Relaxed surfaces of GaAlCu2Te4 (I-42m)

Miller indices refer to the conventional cell with roughly a = 6.0 Å, c = 11.9 Å. A slab's termination, or an adsorbate's site, needn't be the most stable one. Unless it was free, the lattice is the bulk crystal's, which may come from another functional.

A (102) slab (4 Al, 8 Cu, 4 Ga and 16 Te atoms), relaxed in r2SCAN+rVV10 with the first 16 atoms held:
32
Lattice="5.9808 0 0 0 16.9836 0 0 0 20.7452" pbc="T T F"
Al 0 0.067 9.311
Cu 0 4.313 9.311
Te 4.483 6.377 9.256
Ga 0 8.559 9.311
Cu 0 12.805 9.311
Te 4.488 14.872 9.253
Te 4.488 2.245 9.369
Te 4.483 10.741 9.366
Cu 2.99 2.207 11.434
Te 1.498 4.274 11.376
Al 2.99 6.453 11.434
Cu 2.99 10.699 11.434
Te 1.493 12.763 11.379
Ga 2.99 14.945 11.434
Te 1.493 0.143 11.489
Te 1.498 8.631 11.492
Te 1.309 0.084 7.036
Te 1.303 4.403 7.023
Te 1.316 8.577 7.031
Te 1.303 12.892 7.013
Ga 2.474 2.301 7.741
Cu 2.493 6.464 7.757
Al 2.448 10.789 7.772
Cu 2.476 14.968 7.77
Cu 5.483 0.056 12.988
Ga 5.465 4.219 13.004
Cu 5.467 8.536 12.976
Al 5.439 12.714 12.973
Te 4.294 2.117 13.722
Te 4.299 6.436 13.71
Te 4.293 10.612 13.732
Te 4.306 14.926 13.714

A (102) slab with O added as an adsorbate (4 Al, 8 Cu, 4 Ga, 1 O and 16 Te atoms), relaxed in r2SCAN+rVV10 with the first 16 atoms held:
33
Lattice="5.9808 0 0 0 16.9836 0 0 0 20.7452" pbc="T T F"
Te 1.309 0.084 5.786
Te 1.303 4.403 5.773
Te 1.316 8.577 5.781
Te 1.303 12.892 5.763
Ga 2.474 2.301 6.491
Cu 2.493 6.464 6.507
Al 2.448 10.789 6.522
Cu 2.476 14.968 6.52
Te 4.483 6.377 8.006
Te 4.488 14.872 8.003
Al 0 0.067 8.061
Te 4.488 2.245 8.119
Cu 0 4.313 8.061
Ga 0 8.559 8.061
Te 4.483 10.741 8.116
Cu 0 12.805 8.061
Te 1.666 12.761 9.918
Te 1.543 4.292 10.095
Al 2.927 6.566 10.175
Te 1.459 8.786 10.249
Ga 2.939 15.069 10.151
Te 1.413 0.223 10.267
Cu 3.124 2.229 10.341
Cu 3.239 10.826 10.395
O 0.737 12.801 11.627
Ga 5.474 4.238 11.686
Cu 5.388 0.014 11.778
Cu 5.426 8.643 11.756
Al 5.072 12.65 12.033
Te 4.308 6.456 12.394
Te 4.009 14.99 12.519
Te 4.371 2.157 12.584
Te 4.05 10.48 12.791

A (102) slab with O added as an adsorbate (4 Al, 8 Cu, 4 Ga, 1 O and 16 Te atoms, net moment 0.7 μB), relaxed in r2SCAN+rVV10 with the first 16 atoms held:
33
Lattice="5.9808 0 0 0 16.9836 0 0 0 20.7452" pbc="T T F"
Te 1.309 0.084 5.786
Te 1.303 4.403 5.773
Te 1.316 8.577 5.781
Te 1.303 12.892 5.763
Ga 2.474 2.301 6.491
Cu 2.493 6.464 6.507
Al 2.448 10.789 6.522
Cu 2.476 14.968 6.52
Te 4.483 6.377 8.006
Te 4.488 14.872 8.003
Al 0 0.067 8.061
Te 4.488 2.245 8.119
Cu 0 4.313 8.061
Ga 0 8.559 8.061
Te 4.483 10.741 8.116
Cu 0 12.805 8.061
Te 1.584 4.292 10.069
Te 1.526 0.065 10.194
Al 3.002 6.57 10.206
Cu 3.068 2.145 10.296
Te 1.548 8.82 10.272
Te 1.177 12.792 10.258
Ga 3.223 14.513 10.37
Cu 3.086 11.02 10.509
O 4.028 12.736 10.52
Cu 5.568 0.112 11.736
Ga 5.534 4.253 11.665
Cu 5.571 8.656 11.806
Al 5.083 12.72 11.906
Te 4.409 6.481 12.409
Te 4.382 2.184 12.511
Te 4.289 15.136 12.705
Te 4.281 10.475 12.904

A (102) slab with O added as an adsorbate (4 Al, 8 Cu, 4 Ga, 1 O and 16 Te atoms), relaxed in r2SCAN+rVV10 with the first 16 atoms held:
33
Lattice="5.9808 0 0 0 16.9836 0 0 0 20.7452" pbc="T T F"
Te 1.309 0.084 5.786
Te 1.303 4.403 5.773
Te 1.316 8.577 5.781
Te 1.303 12.892 5.763
Ga 2.474 2.301 6.491
Cu 2.493 6.464 6.507
Al 2.448 10.789 6.522
Cu 2.476 14.968 6.52
Te 4.483 6.377 8.006
Te 4.488 14.872 8.003
Al 0 0.067 8.061
Te 4.488 2.245 8.119
Cu 0 4.313 8.061
Ga 0 8.559 8.061
Te 4.483 10.741 8.116
Cu 0 12.805 8.061
Te 1.656 4.276 9.955
Te 1.531 12.758 10.109
Te 1.441 0.254 10.244
Al 2.963 6.569 10.152
Ga 2.91 15.039 10.156
Cu 3.148 2.256 10.321
Te 1.435 8.71 10.264
Cu 3.166 10.732 10.365
Al 5.407 12.713 11.626
O 0.874 4.495 11.742
Cu 5.427 0.127 11.751
Cu 5.39 8.502 11.756
Ga 5.12 4.239 12.129
Te 4.286 14.933 12.388
Te 3.988 6.541 12.541
Te 4.388 10.64 12.626
Te 4.093 2.024 12.694

A (102) slab with O added as an adsorbate (4 Al, 8 Cu, 4 Ga, 1 O and 16 Te atoms), relaxed in r2SCAN+rVV10 with the first 16 atoms held:
33
Lattice="5.9808 0 0 0 16.9836 0 0 0 20.7452" pbc="T T F"
Te 1.309 0.084 5.786
Te 1.303 4.403 5.773
Te 1.316 8.577 5.781
Te 1.303 12.892 5.763
Ga 2.474 2.301 6.491
Cu 2.493 6.464 6.507
Al 2.448 10.789 6.522
Cu 2.476 14.968 6.52
Te 4.483 6.377 8.006
Te 4.488 14.872 8.003
Al 0 0.067 8.061
Te 4.488 2.245 8.119
Cu 0 4.313 8.061
Ga 0 8.559 8.061
Te 4.483 10.741 8.116
Cu 0 12.805 8.061
Te 1.601 4.334 10.115
Cu 2.951 10.755 10.133
Te 1.459 12.844 10.121
Te 1.52 0.189 10.248
Al 2.991 6.603 10.179
Te 1.392 8.691 10.238
Cu 3.139 2.218 10.336
Ga 3.049 14.979 10.272
Ga 5.567 4.461 11.747
Cu 5.506 0.123 11.795
Al 5.59 12.347 12.044
Cu 5.56 9.288 12.17
Te 4.451 6.817 12.376
Te 4.44 2.306 12.54
Te 4.472 14.856 12.471
Te 3.506 10.755 12.553
O 0.405 10.914 12.595

A (102) slab with S added as an adsorbate (4 Al, 8 Cu, 4 Ga, 1 S and 16 Te atoms), relaxed in r2SCAN+rVV10 with the first 16 atoms held:
33
Lattice="5.9808 0 0 0 16.9836 0 0 0 20.7452" pbc="T T F"
Te 1.309 0.084 5.786
Te 1.303 4.403 5.773
Te 1.316 8.577 5.781
Te 1.303 12.892 5.763
Ga 2.474 2.301 6.491
Cu 2.493 6.464 6.507
Al 2.448 10.789 6.522
Cu 2.476 14.968 6.52
Te 4.483 6.377 8.006
Te 4.488 14.872 8.003
Al 0 0.067 8.061
Te 4.488 2.245 8.119
Cu 0 4.313 8.061
Ga 0 8.559 8.061
Te 4.483 10.741 8.116
Cu 0 12.805 8.061
Te 1.546 4.237 10.088
Te 1.523 12.758 10.088
Te 1.498 0.184 10.237
Al 2.923 6.512 10.183
Ga 2.977 14.977 10.182
Te 1.445 8.71 10.315
Cu 3.184 10.712 10.318
Cu 3.171 2.203 10.356
Cu 5.495 0.03 11.746
Ga 5.458 4.174 11.654
Cu 5.275 8.542 11.664
Al 5.764 12.831 12.029
Te 4.268 6.357 12.414
Te 4.281 14.915 12.461
Te 4.404 2.1 12.606
Te 4.133 10.508 12.719
S 0.288 11.451 13.621

A (102) slab with S added as an adsorbate (4 Al, 8 Cu, 4 Ga, 1 S and 16 Te atoms), relaxed in r2SCAN+rVV10 with the first 16 atoms held:
33
Lattice="5.9808 0 0 0 16.9836 0 0 0 20.7452" pbc="T T F"
Te 1.309 0.084 5.786
Te 1.303 4.403 5.773
Te 1.316 8.577 5.781
Te 1.303 12.892 5.763
Ga 2.474 2.301 6.491
Cu 2.493 6.464 6.507
Al 2.448 10.789 6.522
Cu 2.476 14.968 6.52
Te 4.483 6.377 8.006
Te 4.488 14.872 8.003
Al 0 0.067 8.061
Te 4.488 2.245 8.119
Cu 0 4.313 8.061
Ga 0 8.559 8.061
Te 4.483 10.741 8.116
Cu 0 12.805 8.061
Te 1.554 4.289 10.115
Te 1.516 0.22 10.229
Al 2.988 6.521 10.185
Te 1.477 8.67 10.226
Cu 2.973 10.736 10.155
Te 1.422 12.81 10.157
Ga 2.994 15 10.241
Cu 3.169 2.24 10.352
Cu 5.528 0.176 11.761
Ga 5.52 4.342 11.751
Al 5.496 12.744 11.996
Cu 5.809 8.586 12.117
S 3.714 11.364 12.168
Te 4.325 6.57 12.457
Te 4.352 15.056 12.502
Te 4.412 2.243 12.599
Te 5.689 10.634 13.607

A (102) slab with S added as an adsorbate (4 Al, 8 Cu, 4 Ga, 1 S and 16 Te atoms), relaxed in r2SCAN+rVV10 with the first 16 atoms held:
33
Lattice="5.9808 0 0 0 16.9836 0 0 0 20.7452" pbc="T T F"
Te 1.309 0.084 5.786
Te 1.303 4.403 5.773
Te 1.316 8.577 5.781
Te 1.303 12.892 5.763
Ga 2.474 2.301 6.491
Cu 2.493 6.464 6.507
Al 2.448 10.789 6.522
Cu 2.476 14.968 6.52
Te 4.483 6.377 8.006
Te 4.488 14.872 8.003
Al 0 0.067 8.061
Te 4.488 2.245 8.119
Cu 0 4.313 8.061
Ga 0 8.559 8.061
Te 4.483 10.741 8.116
Cu 0 12.805 8.061
Te 1.572 4.307 10.114
Cu 2.967 10.692 10.123
Te 1.471 12.798 10.127
Te 1.523 0.193 10.244
Al 2.976 6.565 10.191
Ga 3.027 14.979 10.25
Cu 3.151 2.229 10.344
Te 1.382 8.677 10.267
Cu 5.529 0.147 11.787
Ga 5.542 4.396 11.757
Cu 5.544 9.073 12.136
Al 5.637 12.619 12.065
Te 4.383 6.676 12.413
Te 3.691 10.832 12.538
Te 4.423 14.949 12.5
Te 4.425 2.266 12.569
S 0.337 10.871 13.326

A (102) slab with S added as an adsorbate (4 Al, 8 Cu, 4 Ga, 1 S and 16 Te atoms), relaxed in r2SCAN+rVV10 with the first 16 atoms held:
33
Lattice="5.9808 0 0 0 16.9836 0 0 0 20.7452" pbc="T T F"
Te 1.309 0.084 5.786
Te 1.303 4.403 5.773
Te 1.316 8.577 5.781
Te 1.303 12.892 5.763
Ga 2.474 2.301 6.491
Cu 2.493 6.464 6.507
Al 2.448 10.789 6.522
Cu 2.476 14.968 6.52
Te 4.483 6.377 8.006
Te 4.488 14.872 8.003
Al 0 0.067 8.061
Te 4.488 2.245 8.119
Cu 0 4.313 8.061
Ga 0 8.559 8.061
Te 4.483 10.741 8.116
Cu 0 12.805 8.061
Te 1.582 4.285 10.043
Te 1.514 12.724 10.109
Al 3.001 6.515 10.184
Te 1.533 8.71 10.24
Ga 2.887 15.016 10.168
Te 1.424 0.238 10.293
Cu 3.212 2.229 10.352
Cu 3.251 10.793 10.406
Al 5.301 12.553 11.516
Cu 5.295 16.944 11.656
Cu 5.529 8.495 11.75
Ga 5.902 4.441 12.02
Te 4.252 14.76 12.377
Te 4.306 6.413 12.469
Te 4.085 1.876 12.718
Te 4.387 10.514 12.683
S 0.234 2.881 13.515

A (102) slab with S added as an adsorbate (4 Al, 8 Cu, 4 Ga, 1 S and 16 Te atoms), relaxed in r2SCAN+rVV10 with the first 16 atoms held:
33
Lattice="5.9808 0 0 0 16.9836 0 0 0 20.7452" pbc="T T F"
Te 1.309 0.084 5.786
Te 1.303 4.403 5.773
Te 1.316 8.577 5.781
Te 1.303 12.892 5.763
Ga 2.474 2.301 6.491
Cu 2.493 6.464 6.507
Al 2.448 10.789 6.522
Cu 2.476 14.968 6.52
Te 4.483 6.377 8.006
Te 4.488 14.872 8.003
Al 0 0.067 8.061
Te 4.488 2.245 8.119
Cu 0 4.313 8.061
Ga 0 8.559 8.061
Te 4.483 10.741 8.116
Cu 0 12.805 8.061
Te 1.52 4.222 10.067
Al 2.876 6.478 10.106
Te 1.562 12.735 10.11
Te 1.492 0.232 10.25
Te 1.496 8.724 10.22
Ga 2.933 15.026 10.172
Cu 3.22 2.214 10.401
Cu 3.24 10.778 10.4
Al 5.398 12.595 11.579
Cu 5.465 0.143 11.771
Ga 5.81 4.499 12.098
Cu 5.853 8.058 12.15
Te 4.341 14.868 12.379
Te 4.582 10.355 12.523
Te 4.498 2.3 12.617
Te 3.782 6.478 12.589
S 0.856 6.307 13.139

A (102) slab (4 Al, 8 Cu, 4 Ga and 16 Te atoms), relaxed in r2SCAN+rVV10 with the first 16 atoms held:
32
Lattice="5.9808 0 0 0 16.9836 0 0 0 20.7452" pbc="T T F"
Te 1.309 0.084 5.786
Te 1.303 4.403 5.773
Te 1.316 8.577 5.781
Te 1.303 12.892 5.763
Ga 2.474 2.301 6.491
Cu 2.493 6.464 6.507
Al 2.448 10.789 6.522
Cu 2.476 14.968 6.52
Te 4.483 6.377 8.006
Te 4.488 14.872 8.003
Al 0 0.067 8.061
Te 4.488 2.245 8.119
Cu 0 4.313 8.061
Ga 0 8.559 8.061
Te 4.483 10.741 8.116
Cu 0 12.805 8.061
Te 1.551 4.27 10.096
Te 1.536 12.754 10.111
Te 1.486 0.238 10.231
Al 2.954 6.528 10.177
Te 1.518 8.735 10.23
Ga 2.926 15.026 10.158
Cu 3.178 2.24 10.357
Cu 3.226 10.777 10.387
Al 5.403 12.705 11.622
Cu 5.479 0.083 11.733
Ga 5.496 4.242 11.704
Cu 5.498 8.571 11.727
Te 4.317 6.455 12.414
Te 4.296 14.932 12.393
Te 4.402 2.158 12.61
Te 4.413 10.631 12.656

A (102) slab (4 Al, 8 Cu, 4 Ga and 16 Te atoms), relaxed in HSE06+D4 with the first 16 atoms held:
32
Lattice="5.9808 0 0 0 16.9836 0 0 0 20.7452" pbc="T T F"
Te 1.309 0.084 5.786
Te 1.303 4.403 5.773
Te 1.316 8.577 5.781
Te 1.303 12.892 5.763
Ga 2.474 2.301 6.491
Cu 2.493 6.464 6.507
Al 2.448 10.789 6.522
Cu 2.476 14.968 6.52
Te 4.483 6.377 8.006
Te 4.488 14.872 8.003
Al 0 0.067 8.061
Te 4.488 2.245 8.119
Cu 0 4.313 8.061
Ga 0 8.559 8.061
Te 4.483 10.741 8.116
Cu 0 12.805 8.061
Te 1.564 4.296 10.086
Al 2.953 6.536 10.141
Te 1.551 12.785 10.101
Ga 2.94 15.035 10.132
Te 1.502 0.231 10.191
Te 1.525 8.723 10.195
Cu 3.164 2.241 10.35
Cu 3.184 10.757 10.366
Al 5.464 12.781 11.635
Cu 5.513 0.134 11.735
Ga 5.512 4.291 11.669
Cu 5.519 8.623 11.726
Te 4.309 6.483 12.365
Te 4.297 14.972 12.364
Te 4.421 2.229 12.598
Te 4.438 10.721 12.619

A (102) slab with O added as an adsorbate (4 Al, 8 Cu, 4 Ga, 1 O and 16 Te atoms), relaxed in HSE06+D4 with the first 16 atoms held:
33
Lattice="5.9808 0 0 0 16.9836 0 0 0 20.7452" pbc="T T F"
Te 1.309 0.084 5.786
Te 1.303 4.403 5.773
Te 1.316 8.577 5.781
Te 1.303 12.892 5.763
Ga 2.474 2.301 6.491
Cu 2.493 6.464 6.507
Al 2.448 10.789 6.522
Cu 2.476 14.968 6.52
Te 4.483 6.377 8.006
Te 4.488 14.872 8.003
Al 0 0.067 8.061
Te 4.488 2.245 8.119
Cu 0 4.313 8.061
Ga 0 8.559 8.061
Te 4.483 10.741 8.116
Cu 0 12.805 8.061
Te 1.667 12.769 9.926
Te 1.558 4.299 10.086
Al 2.934 6.551 10.146
Ga 2.958 15.052 10.128
Te 1.429 0.193 10.227
Te 1.473 8.742 10.213
Cu 3.115 2.207 10.333
Cu 3.193 10.769 10.356
O 0.756 12.901 11.624
Ga 5.493 4.273 11.655
Cu 5.444 8.673 11.744
Cu 5.42 0.025 11.775
Al 5.123 12.725 12.097
Te 4.295 6.465 12.357
Te 3.983 15.016 12.51
Te 4.405 2.202 12.565
Te 4.079 10.549 12.757

A (102) slab with S added as an adsorbate (4 Al, 8 Cu, 4 Ga, 1 S and 16 Te atoms), relaxed in HSE06+D4 with the first 16 atoms held:
33
Lattice="5.9808 0 0 0 16.9836 0 0 0 20.7452" pbc="T T F"
Te 1.309 0.084 5.786
Te 1.303 4.403 5.773
Te 1.316 8.577 5.781
Te 1.303 12.892 5.763
Ga 2.474 2.301 6.491
Cu 2.493 6.464 6.507
Al 2.448 10.789 6.522
Cu 2.476 14.968 6.52
Te 4.483 6.377 8.006
Te 4.488 14.872 8.003
Al 0 0.067 8.061
Te 4.488 2.245 8.119
Cu 0 4.313 8.061
Ga 0 8.559 8.061
Te 4.483 10.741 8.116
Cu 0 12.805 8.061
Te 1.554 4.269 10.081
Al 2.923 6.523 10.147
Te 1.536 12.775 10.072
Te 1.503 0.178 10.202
Ga 2.973 14.984 10.153
Cu 3.149 2.208 10.345
Te 1.475 8.723 10.263
Cu 3.213 10.769 10.326
Ga 5.494 4.218 11.652
Cu 5.322 8.578 11.655
Cu 5.519 0.061 11.757
Al 5.762 12.874 11.975
Te 4.263 6.385 12.366
Te 4.268 14.928 12.421
Te 4.412 2.161 12.589
Te 4.18 10.57 12.744
S 0.334 11.502 13.556

A (102) slab with S added as an adsorbate (4 Al, 8 Cu, 4 Ga, 1 S and 16 Te atoms), relaxed in HSE06+D4 with the first 16 atoms held:
33
Lattice="5.9808 0 0 0 16.9836 0 0 0 20.7452" pbc="T T F"
Te 1.309 0.084 5.786
Te 1.303 4.403 5.773
Te 1.316 8.577 5.781
Te 1.303 12.892 5.763
Ga 2.474 2.301 6.491
Cu 2.493 6.464 6.507
Al 2.448 10.789 6.522
Cu 2.476 14.968 6.52
Te 4.483 6.377 8.006
Te 4.488 14.872 8.003
Al 0 0.067 8.061
Te 4.488 2.245 8.119
Cu 0 4.313 8.061
Ga 0 8.559 8.061
Te 4.483 10.741 8.116
Cu 0 12.805 8.061
Te 1.567 4.316 10.107
Te 1.525 0.219 10.187
Al 2.99 6.529 10.154
Te 1.493 8.662 10.192
Cu 2.99 10.729 10.161
Te 1.439 12.827 10.15
Ga 2.984 15.009 10.203
Cu 3.164 2.248 10.351
Cu 5.548 0.213 11.748
Ga 5.539 4.376 11.723
Al 5.494 12.815 11.931
Cu 5.808 8.613 12.078
S 3.731 11.431 12.183
Te 4.315 6.579 12.407
Te 4.331 15.086 12.453
Te 4.432 2.301 12.594
Te 5.697 10.716 13.54
